Relaxed structures: Pbcn Rh2O3(100) on I-4 Cu2ZnSnS4(100)

2 cells of Rh2O3(100) on 1 of Cu2ZnSnS4(100), with [001] along [010]; the film is strained by +4.0% and +0.3% in the plane and −1.3% along its normal. The learned potential PET-MAD placed the film on the substrate, for up to three pairs of terminations. DFT then relaxed up to 6 Å on each side of the interface, with the rest of the substrate held and the rest of the film rigid, and the same atoms of each slab alone.

The interface (18 Cu, 84 O, 56 Rh, 36 S, 9 Sn and 9 Zn atoms), relaxed in r2SCAN+rVV10:
212
Lattice="5.3958 0 0 0 10.7689 0 0 0 64" pbc="T T F"
S 1.843 4.797 7.424
S 3.369 6.274 7.528
Sn 2.123 8.341 8.638
Zn 5.387 5.524 8.814
Cu 2.264 3.329 9.014
Cu 0.347 10.395 9.403
S 1.499 1.409 9.946
S 4.068 4.079 10.099
S 4.008 9.297 10.111
S 1.252 6.74 10.322
Cu 2.706 5.37 11.417
Zn 2.773 10.751 11.41
Sn 0.036 2.68 11.502
Cu 5.345 8.118 11.565
S 4.066 6.667 12.769
S 1.294 9.521 12.779
S 4.011 1.289 12.895
S 1.458 4.083 12.878
Cu 0 0 14.174
Cu 2.698 2.692 14.174
Zn 0 5.385 14.174
Sn 2.698 8.077 14.174
S 1.393 1.3 15.445
S 3.968 4.085 15.479
S 1.305 6.684 15.602
S 4.125 9.469 15.567
Zn 2.698 0 16.872
Sn 0 2.692 16.872
Cu 2.698 5.385 16.872
Cu 0 8.077 16.872
S 4.091 6.684 18.143
S 1.27 9.469 18.177
S 4.003 1.3 18.3
S 1.428 4.085 18.265
Cu 0 0 19.57
Cu 2.698 2.692 19.57
Zn 0 5.385 19.57
Sn 2.698 8.077 19.57
S 1.393 1.3 20.84
S 3.968 4.085 20.875
S 1.305 6.684 20.998
S 4.125 9.469 20.963
Zn 2.698 0 22.268
Sn 0 2.692 22.268
Cu 2.698 5.385 22.268
Cu 0 8.077 22.268
S 4.091 6.684 23.538
S 1.27 9.469 23.573
S 4.003 1.3 23.695
S 1.428 4.085 23.661
Cu 0 0 24.966
Cu 2.698 2.692 24.966
Zn 0 5.385 24.966
Sn 2.698 8.077 24.966
S 1.396 1.296 26.186
S 3.95 4.103 26.259
S 1.259 6.745 26.385
S 4.136 9.445 26.375
Sn 5.361 2.638 27.622
Cu 2.699 5.499 27.625
Zn 2.636 10.753 27.641
Cu 0.079 8.146 27.831
S 1.387 4.15 28.904
S 4.028 6.761 28.942
S 4.097 1.114 29.005
S 1.416 9.492 29.14
Cu 2.849 2.796 29.748
Zn 5.242 5.306 30.311
Sn 3.176 8.366 30.708
S 4.294 3.446 31.237
Cu 0.392 9.426 31.182
S 1.012 7.16 31.258
O 0.413 10.228 32.937
O 3.116 0.48 32.995
O 0.482 4.817 33.105
O 3.163 5.859 33.08
Rh 3.93 9.414 33.216
Rh 1.313 1.254 33.341
Rh 4.033 4.063 33.341
Rh 1.312 6.598 33.368
O 5.166 2.388 34.022
O 2.469 2.902 34.02
O 5.162 7.765 33.999
O 2.449 8.273 33.998
Rh 3.64 1.301 34.786
Rh 0.945 3.983 34.848
Rh 3.649 6.697 34.839
Rh 0.9 9.353 34.772
O 1.663 0.5 35.144
O 4.367 10.15 35.133
O 4.387 4.818 35.24
O 1.727 5.863 35.245
O 1.698 8.573 36.546
O 4.411 2.107 36.558
O 1.715 3.177 36.581
O 4.422 7.495 36.574
Rh 0.923 1.302 36.88
Rh 3.635 4 36.91
Rh 0.945 6.678 36.908
Rh 3.624 9.375 36.875
O 2.433 0.201 37.64
O 5.127 10.468 37.64
O 5.134 5.091 37.669
O 2.437 5.581 37.675
Rh 3.947 1.302 38.404
Rh 1.236 3.985 38.408
Rh 3.947 6.687 38.404
Rh 1.236 9.37 38.408
O 0.47 2.086 38.719
O 3.182 3.203 38.72
O 0.47 7.471 38.719
O 3.182 8.587 38.72
O 3.181 0.511 40.144
O 0.47 4.781 40.147
O 3.181 5.896 40.144
O 0.47 10.165 40.147
Rh 1.241 1.294 40.458
Rh 3.948 3.995 40.459
Rh 1.241 6.678 40.458
Rh 3.948 9.38 40.459
O 5.142 2.402 41.222
O 2.439 2.892 41.216
O 5.142 7.786 41.222
O 2.439 8.277 41.216
Rh 3.636 1.294 41.98
Rh 0.944 3.998 41.983
Rh 3.636 6.678 41.98
Rh 0.944 9.383 41.983
O 1.716 0.513 42.296
O 4.398 4.777 42.298
O 1.716 5.898 42.296
O 4.398 10.161 42.298
O 4.399 2.086 43.719
O 1.712 3.203 43.72
O 4.399 7.47 43.719
O 1.712 8.587 43.72
Rh 0.945 1.305 44.033
Rh 3.632 3.985 44.036
Rh 0.945 6.689 44.033
Rh 3.632 9.369 44.036
O 2.438 0.2 44.8
O 5.139 5.091 44.793
O 2.438 5.585 44.8
O 5.139 10.475 44.793
Rh 3.947 1.302 45.556
Rh 1.236 3.985 45.56
Rh 3.947 6.687 45.556
Rh 1.236 9.37 45.56
O 0.47 2.086 45.871
O 3.182 3.203 45.872
O 0.47 7.471 45.871
O 3.182 8.587 45.872
O 3.181 0.511 47.295
O 0.47 4.781 47.298
O 3.181 5.896 47.295
O 0.47 10.165 47.298
Rh 1.241 1.294 47.609
Rh 3.948 3.995 47.611
Rh 1.241 6.678 47.609
Rh 3.948 9.38 47.611
O 5.142 2.402 48.374
O 2.439 2.892 48.367
O 5.142 7.786 48.374
O 2.439 8.277 48.367
Rh 3.636 1.294 49.132
Rh 0.944 3.998 49.135
Rh 3.636 6.678 49.132
Rh 0.944 9.383 49.135
O 1.716 0.513 49.448
O 4.398 4.777 49.45
O 1.716 5.898 49.448
O 4.398 10.161 49.45
O 4.399 2.086 50.871
O 1.712 3.203 50.872
O 4.399 7.47 50.871
O 1.712 8.587 50.872
Rh 0.945 1.305 51.184
Rh 3.632 3.985 51.188
Rh 0.945 6.689 51.184
Rh 3.632 9.369 51.188
O 2.443 0.197 51.947
O 5.142 5.093 51.943
O 2.443 5.581 51.947
O 5.142 10.478 51.943
Rh 3.952 1.307 52.7
Rh 1.25 3.979 52.703
Rh 3.952 6.692 52.7
Rh 1.25 9.364 52.703
O 0.468 2.101 53.029
O 3.164 3.184 53.03
O 0.468 7.486 53.029
O 3.164 8.568 53.03
O 3.198 0.506 54.43
O 0.499 4.779 54.431
O 3.198 5.89 54.43
O 0.499 10.164 54.431
Rh 1.245 1.324 54.795
Rh 3.942 3.963 54.795
Rh 1.245 6.708 54.795
Rh 3.942 9.347 54.795
O 5.124 2.388 55.615
O 2.425 2.9 55.616
O 5.124 7.772 55.615
O 2.425 8.284 55.616
Rh 3.595 1.198 56.237
Rh 0.896 4.086 56.239
Rh 3.595 6.583 56.237
Rh 0.896 9.471 56.239
O 1.757 0.476 56.566
O 4.457 4.81 56.567
O 1.757 5.86 56.566
O 4.457 10.195 56.567

The strained slab of Pbcn Rh2O3(100) alone (84 O and 56 Rh atoms), relaxed in r2SCAN+rVV10:
140
Lattice="5.3958 0 0 0 10.7689 0 0 0 38.4" pbc="T T F"
O 3.135 0.489 7.449
O 0.436 4.824 7.45
O 3.135 5.873 7.449
O 0.437 10.208 7.45
Rh 1.305 1.206 7.782
Rh 4.002 4.106 7.782
Rh 1.305 6.591 7.782
Rh 4.002 9.49 7.782
O 5.174 2.405 8.413
O 2.476 2.908 8.415
O 5.174 7.789 8.413
O 2.476 8.293 8.415
Rh 3.652 1.345 9.219
Rh 0.953 3.968 9.22
Rh 3.652 6.729 9.219
Rh 0.953 9.353 9.22
O 1.705 0.519 9.583
O 4.4 4.794 9.582
O 1.705 5.904 9.583
O 4.4 10.178 9.582
O 4.431 2.128 10.973
O 1.731 3.185 10.976
O 4.431 7.513 10.973
O 1.731 8.57 10.976
Rh 0.946 1.317 11.297
Rh 3.64 3.995 11.298
Rh 0.946 6.702 11.297
Rh 3.64 9.38 11.298
O 2.447 0.211 12.055
O 5.145 5.099 12.051
O 2.447 5.596 12.055
O 5.145 10.483 12.051
Rh 3.963 1.314 12.809
Rh 1.252 3.997 12.813
Rh 3.963 6.698 12.809
Rh 1.252 9.381 12.813
O 0.485 2.098 13.124
O 3.197 3.215 13.124
O 0.485 7.482 13.124
O 3.197 8.599 13.124
O 3.197 0.523 14.548
O 3.197 5.907 14.548
O 0.486 4.793 14.551
O 0.486 10.177 14.551
Rh 1.257 1.306 14.862
Rh 3.964 4.007 14.863
Rh 1.257 6.69 14.862
Rh 3.964 9.391 14.863
O 5.158 2.413 15.627
O 2.454 2.904 15.62
O 5.158 7.798 15.627
O 2.454 8.288 15.62
Rh 3.651 1.306 16.384
Rh 0.959 4.01 16.388
Rh 3.651 6.69 16.384
Rh 0.959 9.394 16.388
O 1.731 0.525 16.701
O 4.413 4.789 16.702
O 1.731 5.909 16.701
O 4.413 10.173 16.702
O 4.414 2.097 18.123
O 1.727 3.214 18.125
O 4.414 7.482 18.123
O 1.727 8.599 18.125
Rh 0.96 1.317 18.437
Rh 3.648 3.997 18.441
Rh 0.96 6.701 18.437
Rh 3.648 9.381 18.441
O 2.454 0.212 19.205
O 5.155 5.103 19.198
O 2.454 5.596 19.205
O 5.155 10.487 19.198
Rh 3.963 1.314 19.961
Rh 1.252 3.997 19.964
Rh 3.963 6.698 19.961
Rh 1.252 9.381 19.964
O 0.485 2.098 20.276
O 3.197 3.215 20.276
O 0.485 7.482 20.276
O 3.197 8.599 20.276
O 3.197 0.523 21.7
O 0.486 4.793 21.703
O 3.197 5.907 21.7
O 0.486 10.177 21.703
Rh 1.257 1.306 22.014
Rh 3.964 4.007 22.015
Rh 1.257 6.69 22.014
Rh 3.964 9.391 22.015
O 5.158 2.413 22.778
O 2.454 2.904 22.772
O 5.158 7.798 22.778
O 2.454 8.288 22.772
Rh 3.651 1.306 23.536
Rh 0.959 4.01 23.54
Rh 3.651 6.69 23.536
Rh 0.959 9.394 23.54
O 1.731 0.525 23.852
O 4.413 4.789 23.854
O 1.731 5.909 23.852
O 4.413 10.173 23.854
O 4.414 2.097 25.275
O 1.727 3.214 25.276
O 4.414 7.482 25.275
O 1.727 8.599 25.276
Rh 0.96 1.317 25.589
Rh 3.648 3.997 25.593
Rh 0.96 6.701 25.589
Rh 3.648 9.381 25.593
O 5.157 5.105 26.347
O 5.157 10.489 26.347
O 2.459 0.209 26.352
O 2.459 5.593 26.352
Rh 3.967 1.319 27.104
Rh 1.265 3.991 27.107
Rh 3.967 6.703 27.104
Rh 1.265 9.375 27.107
O 0.483 2.113 27.433
O 3.179 3.196 27.434
O 0.483 7.497 27.433
O 3.179 8.58 27.434
O 3.214 0.517 28.835
O 0.514 4.791 28.835
O 3.214 5.902 28.835
O 0.514 10.175 28.835
Rh 1.26 1.335 29.199
Rh 3.957 3.974 29.199
Rh 1.26 6.72 29.199
Rh 3.957 9.359 29.199
O 5.139 2.399 30.02
O 2.441 2.912 30.02
O 5.139 7.784 30.02
O 2.441 8.296 30.02
Rh 3.611 1.21 30.642
Rh 0.911 4.098 30.643
Rh 3.611 6.594 30.642
Rh 0.911 9.482 30.643
O 1.773 0.488 30.971
O 4.472 4.822 30.971
O 1.773 5.872 30.971
O 4.472 10.207 30.971

The interface (18 Cu, 84 O, 56 Rh, 36 S, 9 Sn and 9 Zn atoms), relaxed in r2SCAN+rVV10:
212
Lattice="5.3958 0 0 0 10.7689 0 0 0 64" pbc="T T F"
S 1.429 9.623 7.04
S 3.938 6.584 7.104
Sn 2.661 8.156 8.353
Cu 0.255 10.191 8.746
Zn 5.148 5.97 8.804
Cu 2.686 2.675 9.571
S 1.24 1.166 9.898
S 4.138 4.163 9.95
S 1.423 6.748 10.047
S 4.058 9.38 10.028
Cu 2.729 5.372 11.325
Cu 0.019 8.05 11.308
Zn 2.709 10.719 11.322
Sn 0.029 2.676 11.413
S 4.102 6.687 12.624
S 1.262 9.462 12.662
S 3.975 1.28 12.787
S 1.463 4.11 12.758
Cu 0 0 14.051
Cu 2.698 2.692 14.051
Zn 0 5.385 14.051
Sn 2.698 8.077 14.051
S 1.393 1.3 15.321
S 3.968 4.085 15.356
S 4.125 9.469 15.443
S 1.305 6.684 15.478
Zn 2.698 0 16.748
Sn 0 2.692 16.748
Cu 2.698 5.385 16.748
Cu 0 8.077 16.748
S 4.091 6.684 18.019
S 1.428 4.085 18.141
S 1.27 9.469 18.054
S 4.003 1.3 18.176
Cu 0 0 19.446
Cu 2.698 2.692 19.446
Zn 0 5.385 19.446
Sn 2.698 8.077 19.446
S 1.393 1.3 20.717
S 3.968 4.085 20.752
S 4.125 9.469 20.839
S 1.305 6.684 20.874
Zn 2.698 0 22.144
Sn 0 2.692 22.144
Cu 2.698 5.385 22.144
Cu 0 8.077 22.144
S 4.091 6.684 23.415
S 1.27 9.469 23.449
S 1.428 4.085 23.537
S 4.003 1.3 23.572
Cu 0 0 24.842
Cu 2.698 2.692 24.842
Zn 0 5.385 24.842
Sn 2.698 8.077 24.842
S 1.449 1.241 26.11
S 3.897 4.159 26.142
S 1.265 6.715 26.285
S 4.133 9.452 26.251
Sn 5.356 2.671 27.373
Cu 2.676 5.457 27.621
Zn 2.673 10.657 27.64
Cu 5.313 8.031 27.672
S 4.157 1.233 28.926
S 1.231 4.127 28.857
S 1.356 9.284 28.947
S 3.851 6.873 28.991
Cu 2.69 2.691 29.405
Zn 0.105 5.856 29.982
Cu 5.262 10.299 30.113
Sn 2.571 8.247 30.989
S 1.603 6.026 31.605
S 3.699 10.335 31.573
O 1.857 8.583 33.103
O 4.495 2.26 33.339
O 1.794 3.295 33.336
O 4.473 7.646 33.286
Rh 0.928 6.833 33.6
Rh 0.93 1.524 33.666
Rh 3.617 4.036 33.666
Rh 3.643 9.478 33.657
O 2.454 0.34 34.335
O 5.153 5.227 34.315
O 2.451 5.708 34.343
O 5.154 10.618 34.346
Rh 3.981 1.41 35.121
Rh 1.276 4.147 35.117
Rh 3.977 6.814 35.099
Rh 1.286 9.522 35.114
O 0.534 2.22 35.466
O 3.229 3.336 35.467
O 0.519 7.627 35.459
O 3.205 8.689 35.493
O 0.511 10.287 36.835
O 3.203 0.606 36.87
O 0.498 4.94 36.864
O 3.209 6.014 36.858
Rh 1.297 1.411 37.177
Rh 3.987 4.132 37.178
Rh 1.281 6.819 37.181
Rh 3.975 9.486 37.189
O 5.182 2.521 37.932
O 2.482 3.014 37.938
O 5.18 7.907 37.945
O 2.483 8.4 37.956
Rh 3.682 1.418 38.697
Rh 0.972 4.12 38.693
Rh 3.682 6.803 38.697
Rh 0.972 9.504 38.693
O 1.737 0.636 39.008
O 4.449 4.904 39.008
O 1.737 6.02 39.008
O 4.449 10.288 39.008
O 4.449 2.214 40.435
O 1.738 3.329 40.432
O 4.449 7.598 40.435
O 1.738 8.713 40.432
Rh 0.971 1.428 40.747
Rh 3.678 4.111 40.746
Rh 0.971 6.812 40.747
Rh 3.678 9.496 40.746
O 2.48 0.325 41.504
O 5.172 5.219 41.511
O 2.48 5.71 41.504
O 5.172 10.604 41.511
Rh 3.975 1.431 42.272
Rh 1.283 4.111 42.268
Rh 3.975 6.816 42.272
Rh 1.283 9.496 42.268
O 0.521 2.21 42.586
O 3.203 3.331 42.584
O 0.521 7.594 42.586
O 3.203 8.715 42.584
O 3.207 0.635 44.008
O 0.52 4.903 44.007
O 3.207 6.02 44.008
O 0.52 10.287 44.007
Rh 1.287 1.418 44.325
Rh 3.974 4.122 44.321
Rh 1.287 6.802 44.325
Rh 3.974 9.507 44.321
O 5.175 2.524 45.081
O 2.481 3.018 45.089
O 5.175 7.908 45.081
O 2.481 8.402 45.089
Rh 3.682 1.418 45.848
Rh 0.972 4.12 45.844
Rh 3.682 6.803 45.848
Rh 0.972 9.504 45.844
O 1.737 0.636 46.16
O 4.449 4.904 46.16
O 1.737 6.02 46.16
O 4.449 10.288 46.16
O 4.449 2.214 47.587
O 1.738 3.329 47.584
O 4.449 7.598 47.587
O 1.738 8.713 47.584
Rh 0.971 1.428 47.899
Rh 3.678 4.111 47.898
Rh 0.971 6.812 47.899
Rh 3.678 9.496 47.898
O 2.48 0.325 48.656
O 5.172 5.219 48.662
O 2.48 5.71 48.656
O 5.172 10.604 48.662
Rh 3.975 1.431 49.423
Rh 1.283 4.111 49.42
Rh 3.975 6.816 49.423
Rh 1.283 9.496 49.42
O 0.521 2.21 49.738
O 3.203 3.331 49.736
O 0.521 7.594 49.738
O 3.203 8.715 49.736
O 3.207 0.635 51.16
O 0.52 4.903 51.159
O 3.207 6.02 51.16
O 0.52 10.287 51.159
Rh 1.287 1.418 51.477
Rh 3.974 4.122 51.473
Rh 1.287 6.802 51.477
Rh 3.974 9.507 51.473
O 5.173 2.526 52.231
O 2.476 3.014 52.236
O 5.173 7.911 52.231
O 2.476 8.399 52.236
Rh 3.669 1.412 52.991
Rh 0.967 4.125 52.988
Rh 3.669 6.797 52.991
Rh 0.967 9.509 52.988
O 1.755 0.617 53.318
O 4.451 4.919 53.317
O 1.755 6.001 53.318
O 4.451 10.303 53.317
O 4.42 2.212 54.719
O 1.721 3.323 54.719
O 4.42 7.597 54.719
O 1.721 8.708 54.719
Rh 0.977 1.396 55.083
Rh 3.674 4.141 55.083
Rh 0.977 6.78 55.083
Rh 3.674 9.526 55.083
O 2.493 0.333 55.904
O 5.191 5.205 55.904
O 2.493 5.717 55.904
O 5.191 10.59 55.904
Rh 4.023 1.519 56.527
Rh 1.323 4.016 56.526
Rh 4.023 6.904 56.527
Rh 1.323 9.4 56.526
O 0.462 2.243 56.855
O 3.162 3.293 56.854
O 0.462 7.628 56.855
O 3.162 8.678 56.854
